Relaxed surfaces of InGe2Ac2 (P4/mbm)

Miller indices refer to the conventional cell with roughly a = 7.8 Å, c = 4.5 Å. A slab's termination, or an adsorbate's site, needn't be the most stable one. Unless it was free, the lattice is the bulk crystal's, which may come from another functional.

A (110) slab (12 Ac, 12 Ge and 6 In atoms), relaxed in PBEsol:
30
Lattice="4.558 0 0 0 11.108 0 0 0 32.4621" pbc="T T F"
In 0 0.125 8.313
Ac 2.279 8.615 8.682
Ge 0 2.711 9.47
Ge 0 7.081 10.38
Ac 2.279 4.713 10.546
Ge 0 9.593 10.743
Ac 2.279 0.811 10.859
Ge 0 2.809 12.031
Ac 2.279 8.231 12.652
In 0 5.491 13.365
In 0 11.054 13.522
Ac 2.279 2.754 14.257
Ge 0 8.302 14.939
Ge 0 1.444 16.231
Ge 0 4.024 16.231
Ac 2.279 6.291 16.231
Ac 2.279 10.281 16.231
Ge 0 8.302 17.523
Ac 2.279 2.754 18.205
In 0 11.054 18.941
In 0 5.491 19.097
Ac 2.279 8.231 19.811
Ge 0 2.809 20.431
Ac 2.279 0.811 21.603
Ge 0 9.593 21.719
Ac 2.279 4.713 21.916
Ge 0 7.081 22.083
Ge 0 2.711 22.993
Ac 2.279 8.615 23.78
In 0 0.125 24.149

A (110) slab (12 Ac, 12 Ge and 6 In atoms), relaxed in PBEsol with the first 12 atoms held:
30
Lattice="4.558 0 0 0 11.108 0 0 0 31.7206" pbc="T T F"
Ge 0 8.331 12.713
Ac 2.279 2.777 13.454
In 0 0 14.218
In 0 5.554 14.218
Ac 2.279 8.331 14.982
Ge 0 2.777 15.724
Ac 2.279 0.764 16.995
Ac 2.279 4.79 16.995
Ge 0 7.06 16.995
Ge 0 9.602 16.995
Ge 0 2.777 18.267
Ac 2.279 8.331 19.008
Ac 2.279 8.331 8.018
In 0 5.64 8.763
In 0 11.022 8.763
Ac 2.279 2.777 9.325
Ge 0 8.331 10.152
Ge 0 1.501 11.288
Ge 0 4.053 11.288
Ac 2.279 6.326 11.534
Ac 2.279 10.336 11.534
In 0 0.006 19.857
In 0 5.548 19.857
Ac 2.279 2.777 20.525
Ge 0 8.331 21.252
Ge 0 1.51 22.377
Ge 0 4.044 22.377
Ac 2.279 6.295 22.69
Ac 2.279 10.367 22.69
Ge 0 8.331 23.732

A (100) slab (16 Ac, 16 Ge and 8 In atoms), relaxed in PBEsol:
40
Lattice="7.8546 0 0 0 9.1161 0 0 0 31.5091" pbc="T T F"
In 4.231 0 8.261
Ge 6.999 0 8.973
Ge 7.311 4.558 9.123
Ac 1.434 2.182 9.222
Ac 1.434 6.934 9.222
Ac 5.423 2.387 10.466
Ac 5.423 6.729 10.466
Ge 3.053 0 10.951
Ge 2.919 4.558 10.961
In 7.799 0 11.767
In 0.141 4.558 11.797
Ge 4.844 0 12.737
Ge 4.753 4.558 12.828
Ac 2.496 2.242 13.256
Ac 2.496 6.874 13.256
Ac 6.426 2.264 14.362
Ac 6.426 6.852 14.362
Ge 0.87 4.558 14.787
Ge 0.923 0 14.892
In 3.915 4.558 15.704
In 3.94 0 15.806
Ge 6.932 4.558 16.617
Ge 6.985 0 16.722
Ac 1.429 2.294 17.147
Ac 1.429 6.822 17.147
Ac 5.359 2.316 18.253
Ac 5.359 6.8 18.253
Ge 3.102 0 18.681
Ge 3.011 4.558 18.772
In 7.713 0 19.712
In 0.056 4.558 19.743
Ge 4.935 0 20.548
Ge 4.802 4.558 20.559
Ac 2.431 2.171 21.043
Ac 2.431 6.945 21.043
Ac 6.42 2.376 22.287
Ac 6.42 6.74 22.287
Ge 0.544 0 22.386
Ge 0.856 4.558 22.536
In 3.624 4.558 23.248

A (210) slab (24 Ac, 24 Ge and 12 In atoms), relaxed in PBEsol:
60
Lattice="9.1161 0 0 0 17.5634 0 0 0 26.338" pbc="T T F"
In 0 15.796 8.295
Ge 0 13.006 8.535
Ge 0 8.187 8.622
Ge 4.558 8.271 8.699
Ge 4.558 12.633 8.687
Ac 2.219 10.482 8.947
Ac 6.897 10.482 8.947
Ac 2.185 0.842 9.484
Ac 6.931 0.842 9.484
Ac 2.296 6.287 9.658
Ac 6.82 6.287 9.658
In 4.558 3.503 9.867
In 0 3.504 9.956
Ac 2.419 14.256 10.368
Ac 6.697 14.256 10.368
Ge 4.558 16.628 10.602
Ge 0 12.084 10.926
Ge 4.558 11.815 11.037
Ge 0 16.405 11.063
In 0 8.756 11.288
In 4.558 8.877 11.342
Ge 4.558 1.333 11.661
Ge 0 1.276 11.877
Ge 0 5.626 11.913
Ge 4.558 5.638 11.918
Ac 2.3 3.364 12.691
Ac 6.816 3.364 12.691
Ac 2.163 11.149 13.1
Ac 6.953 11.149 13.1
In 0 14.181 13.083
Ac 2.395 16.952 13.238
Ac 6.721 16.952 13.238
In 4.558 13.921 13.255
Ac 2.258 7.174 13.647
Ac 6.858 7.174 13.647
Ge 0 4.9 14.42
Ge 4.558 4.912 14.425
Ge 4.558 9.262 14.461
Ge 0 9.205 14.677
In 0 1.661 14.996
In 4.558 1.782 15.05
Ge 4.558 11.696 15.275
Ge 0 16.287 15.301
Ge 4.558 16.017 15.412
Ge 0 11.473 15.736
Ac 2.139 13.845 15.97
Ac 6.977 13.845 15.97
In 4.558 7.034 16.382
In 0 7.035 16.471
Ac 2.262 4.251 16.68
Ac 6.855 4.251 16.68
Ac 2.373 9.696 16.854
Ac 6.743 9.696 16.854
Ac 2.339 0.056 17.391
Ac 6.777 0.056 17.391
Ge 0 2.267 17.639
Ge 4.558 2.351 17.716
Ge 0 15.468 17.651
Ge 4.558 15.095 17.803
In 4.558 12.305 18.043

A (201) slab (16 Ac, 16 Ge and 8 In atoms), relaxed in PBEsol:
40
Lattice="7.8546 0 0 0 12.0332 0 0 0 26.0878" pbc="T T F"
Ge 6.832 1.465 8.066
Ge 4.95 7.482 8.066
Ac 5.365 4.271 8.19
Ac 6.417 10.288 8.19
In 4.015 0.855 8.616
In 7.767 6.872 8.616
Ac 1.4 3.499 8.925
Ac 2.528 9.516 8.925
Ge 0.846 0.257 9.319
Ge 3.082 6.273 9.319
Ge 7.006 5.053 10.786
Ge 4.776 11.069 10.786
Ac 6.448 1.789 11.258
Ac 5.334 7.806 11.258
In 3.883 4.434 11.428
In 0.044 10.45 11.428
Ac 2.52 1.062 11.996
Ac 1.408 7.079 11.996
Ge 0.979 3.868 12.071
Ge 2.948 9.885 12.071
Ge 4.907 2.254 14.017
Ge 6.875 8.27 14.017
Ac 6.447 5.059 14.092
Ac 5.335 11.076 14.092
In 7.811 1.688 14.66
In 3.971 7.705 14.66
Ac 2.521 4.333 14.83
Ac 1.407 10.349 14.83
Ge 3.079 1.069 15.302
Ge 0.849 7.086 15.302
Ge 4.773 5.865 16.768
Ge 7.009 11.882 16.768
Ac 5.327 2.623 17.163
Ac 6.455 8.639 17.163
In 0.087 5.267 17.472
In 3.84 11.283 17.472
Ac 1.437 1.851 17.898
Ac 2.49 7.867 17.898
Ge 2.904 4.656 18.022
Ge 1.023 10.673 18.022

A (310) slab (20 Ac, 20 Ge and 10 In atoms), relaxed in PBEsol:
50
Lattice="4.558 0 0 0 24.8383 0 0 0 27.082" pbc="T T F"
Ac 2.279 14.951 8.138
Ac 2.279 10.577 8.225
Ge 0 22.164 8.347
Ge 0 8.487 8.6
Ge 0 1.865 8.756
In 0 4.837 8.83
Ac 2.279 24.353 8.826
In 0 17.417 8.95
Ge 0 12.785 8.962
Ac 2.279 20.155 9.147
Ac 2.279 7.136 10.383
Ge 0 14.933 10.383
Ac 2.279 2.984 10.752
In 0 10.015 10.939
Ge 0 0.659 11.016
In 0 22.397 11.08
Ge 0 19.201 11.278
Ac 2.279 12.828 11.479
Ge 0 5.061 11.745
Ac 2.279 16.849 11.661
Ge 0 7.379 12.8
Ac 2.279 24.499 13.045
Ac 2.279 20.431 13.283
In 0 2.484 13.541
Ge 0 11.717 13.45
In 0 14.903 13.541
Ge 0 18.089 13.632
Ac 2.279 9.375 13.799
Ac 2.279 5.307 14.037
Ge 0 22.427 14.282
Ge 0 24.745 15.337
Ac 2.279 12.957 15.421
Ac 2.279 16.978 15.603
Ge 0 10.605 15.804
In 0 7.409 16.002
Ge 0 4.308 16.066
In 0 19.791 16.143
Ac 2.279 1.984 16.33
Ge 0 14.873 16.699
Ac 2.279 22.67 16.699
Ac 2.279 9.651 17.935
In 0 12.389 18.132
Ge 0 17.021 18.12
In 0 0.13 18.252
Ge 0 3.103 18.326
Ac 2.279 5.453 18.256
Ge 0 21.319 18.482
Ge 0 7.642 18.735
Ac 2.279 14.855 18.944
Ac 2.279 19.229 18.857

A (211) slab (32 Ac, 32 Ge and 16 In atoms), relaxed in PBEsol:
80
Lattice="12.0068 0 0 5.191 16.8352 0 0 0 26.9292" pbc="T T F"
In 5.188 16.634 8.226
Ac 15.53 13.505 8.911
Ge 4.382 3.389 8.982
Ac 6.998 5.253 8.954
Ge 12.87 11.792 8.99
Ac 3.363 0.333 9.081
Ge 12.363 5.37 9.069
Ge 8.944 13.891 9.063
Ac 12.02 8.69 9.184
In 6.675 1.723 9.325
Ac 10.392 2.81 9.376
In 3.337 9.952 9.351
Ac 6.867 11.302 9.49
Ge 9.983 6.017 9.646
Ge 6.502 14.461 9.613
Ge 5.974 8.213 9.745
Ge 14.715 16.534 9.7
Ac 3.31 6.337 9.77
Ac 11.909 14.808 9.767
In 10.257 11.533 10.185
In 1.752 3.131 10.432
Ac 8.768 8.419 11.534
Ge 5.484 0.234 11.602
Ge 14.675 14.906 11.644
Ge 6.037 6.539 11.651
Ge 14.103 8.588 11.677
Ac 5.384 16.793 11.695
In 8.659 4.708 11.976
Ac 13.706 11.878 12.032
Ac 5.128 3.521 12.079
In 5.157 13.158 12.096
Ac 12.081 6.05 12.215
Ac 8.618 14.494 12.21
Ge 3.143 0.929 12.307
Ge 11.728 9.296 12.351
Ge 11.217 2.947 12.476
Ge 7.773 11.398 12.518
Ac 8.457 1.117 12.55
Ac 5.046 9.539 12.633
In 12.041 14.733 13.445
In 3.479 6.359 13.484
Ac 10.474 11.554 14.296
Ac 1.872 3.14 14.379
Ge 7.748 9.694 14.411
Ge 11.119 1.31 14.453
Ge 7.186 3.328 14.622
Ge 3.792 11.796 14.578
Ac 6.903 6.599 14.72
Ac 15.446 15.043 14.714
Ac 5.201 0.736 14.85
In 10.364 7.934 14.833
Ac 13.821 9.214 14.897
In 6.861 16.385 14.954
Ac 10.137 4.299 15.234
Ge 4.846 4.023 15.327
Ge 12.852 6.186 15.286
Ge 13.424 12.505 15.253
Ge 9.483 14.553 15.278
Ac 6.753 12.673 15.395
In 8.578 1.126 16.498
In 5.263 9.559 16.744
Ge 12.812 4.558 17.229
Ac 3.611 6.285 17.162
Ge 9.546 12.879 17.184
Ac 12.21 14.755 17.159
Ge 9.018 6.631 17.316
Ge 5.537 15.075 17.283
Ac 8.654 9.79 17.439
Ac 11.944 1.447 17.553
In 3.654 2.534 17.604
In 12.183 11.141 17.579
Ac 15.507 12.402 17.745
Ac 6.966 3.924 17.848
Ge 5.947 0.868 17.947
Ge 6.576 7.201 17.866
Ge 14.657 9.3 17.939
Ge 15.164 15.722 17.86
Ac 11.997 7.587 18.019
Ac 8.522 15.839 17.975
In 10.332 4.458 18.704

A (301) slab (40 Ac, 40 Ge and 20 In atoms), relaxed in PBEsol:
100
Lattice="15.7091 0 0 0 15.7694 0 0 0 27.1515" pbc="T T F"
Ac 6.324 10.978 8.091
Ac 14.436 10.87 8.226
In 3.697 13.428 8.17
Ge 4.941 8.193 8.482
Ge 12.767 8.292 8.471
Ge 8.497 13.029 8.841
Ge 0.928 13.063 8.765
Ac 2.514 10.262 9.011
Ac 10.292 10.399 8.986
In 15.628 7.69 9.105
In 7.771 7.78 9.122
Ac 5.371 5.131 9.17
Ac 13.215 5.164 9.152
Ge 6.827 2.443 9.65
Ge 14.71 2.431 9.592
Ge 10.916 7.288 9.902
Ge 3.099 7.234 9.98
Ac 1.41 4.529 10.101
Ac 9.273 4.53 10.101
Ac 6.408 15.066 10.108
Ac 14.432 15.064 10.106
In 11.94 1.998 10.302
Ge 12.692 12.308 10.341
In 4.035 2.025 10.41
Ge 4.84 12.213 10.564
Ac 10.332 14.524 11.002
Ge 8.636 1.44 11.09
Ge 0.845 1.482 11.094
In 0.076 11.843 11.226
In 7.804 11.81 11.209
Ac 2.505 14.557 11.223
Ac 13.184 9.182 11.52
Ge 7.026 6.394 11.575
Ge 14.839 6.389 11.6
Ac 5.321 9.121 11.55
Ge 10.904 11.434 11.935
Ge 3.021 11.361 12.073
In 3.896 5.885 12.399
In 11.774 5.933 12.361
Ac 1.395 8.617 12.369
Ac 9.273 8.646 12.379
Ge 12.711 0.488 12.7
Ac 6.463 3.338 12.739
Ac 14.32 3.32 12.656
Ge 4.852 0.523 12.858
Ge 0.952 5.493 13.132
Ge 8.837 5.51 13.115
Ac 10.371 2.704 13.513
Ac 13.226 13.129 13.514
In 0 0.04 13.576
In 7.855 0.04 13.576
Ac 2.483 2.721 13.638
Ac 5.338 13.146 13.638
Ge 6.872 10.34 14.037
Ge 14.757 10.357 14.02
Ge 10.857 15.326 14.294
Ac 9.246 12.512 14.413
Ac 1.389 12.53 14.495
Ge 2.998 15.362 14.452
Ac 6.436 7.204 14.772
Ac 14.314 7.233 14.783
In 3.935 9.917 14.791
In 11.813 9.965 14.752
Ge 12.688 4.489 15.079
Ge 4.805 4.416 15.216
Ac 2.525 6.667 15.631
Ac 10.388 6.729 15.601
Ge 0.87 9.461 15.552
Ge 8.683 9.455 15.576
Ac 13.204 1.293 15.928
In 7.906 4.039 15.942
In 15.633 4.007 15.926
Ac 5.377 1.325 16.149
Ge 7.073 14.41 16.061
Ge 14.865 14.368 16.058
Ge 10.869 3.637 16.588
In 11.674 13.825 16.741
Ge 3.017 3.541 16.81
In 3.769 13.852 16.849
Ac 1.277 0.785 17.046
Ac 9.301 0.784 17.044
Ac 6.436 11.319 17.051
Ac 14.299 11.321 17.05
Ge 4.793 8.561 17.249
Ge 12.61 8.615 17.171
Ge 8.883 13.406 17.502
Ge 0.999 13.419 17.56
In 7.938 8.069 18.029
In 0.081 8.16 18.046
Ac 2.494 10.686 18
Ac 10.339 10.719 17.981
Ac 13.195 5.588 18.141
Ac 5.417 5.451 18.165
Ge 7.212 2.82 18.311
Ge 14.781 2.787 18.386
Ge 2.942 7.558 18.68
Ge 10.768 7.656 18.669
Ac 1.273 4.979 18.926
In 12.012 2.422 18.982
Ac 9.385 4.872 19.061

A (221) slab (20 Ac, 20 Ge and 10 In atoms), relaxed in PBEsol with the first 19 atoms held:
50
Lattice="11.108 0 0 5.554 10.6747 0 0 0 27.1051" pbc="T T F"
Ge 8.331 9.571 11.891
Ac 4.79 1.504 11.991
Ac 11.872 1.504 11.991
Ge 2.777 4.112 12.091
Ac 8.331 6.444 12.643
Ge 7.06 3.45 13.176
Ge 9.602 3.45 13.176
In 5.554 8.788 13.176
In 11.108 8.788 13.176
Ac 8.331 0.457 13.71
Ge 2.777 2.789 14.262
Ac 4.79 5.397 14.362
Ac 11.872 5.397 14.362
Ge 13.885 8.004 14.462
Ac 8.331 10.336 15.015
In 5.554 2.006 15.548
In 11.108 2.006 15.548
Ge 7.06 7.343 15.548
Ge 9.602 7.343 15.548
Ac 13.885 9.222 8.039
In 5.52 0.799 8.593
In 11.142 0.799 8.593
Ge 4.034 6.323 8.583
Ge 12.628 6.323 8.583
Ac 2.777 3.407 8.986
Ge 2.777 0.168 9.633
Ge 8.331 5.692 9.572
Ac 6.351 8.184 9.629
Ac 10.311 8.184 9.629
Ac 8.331 2.623 10.215
In 5.604 4.818 10.58
In 11.058 4.818 10.58
Ge 12.585 10.242 10.774
Ge 15.185 10.242 10.774
Ac 13.885 7.278 11.444
Ac 8.331 4.335 15.95
Ge 13.885 6.713 16.647
Ge 8.331 1.286 16.739
Ac 11.916 9.276 16.832
Ac 15.854 9.276 16.832
Ac 2.777 3.617 17.326
Ge 1.518 0.669 17.892
Ge 4.036 0.669 17.892
In 5.745 5.96 17.861
In 10.917 5.96 17.861
Ac 8.331 8.238 18.42
Ge 8.331 0.147 18.962
Ac 6.366 2.554 18.955
Ac 10.296 2.554 18.955
Ge 8.331 5.109 19.021
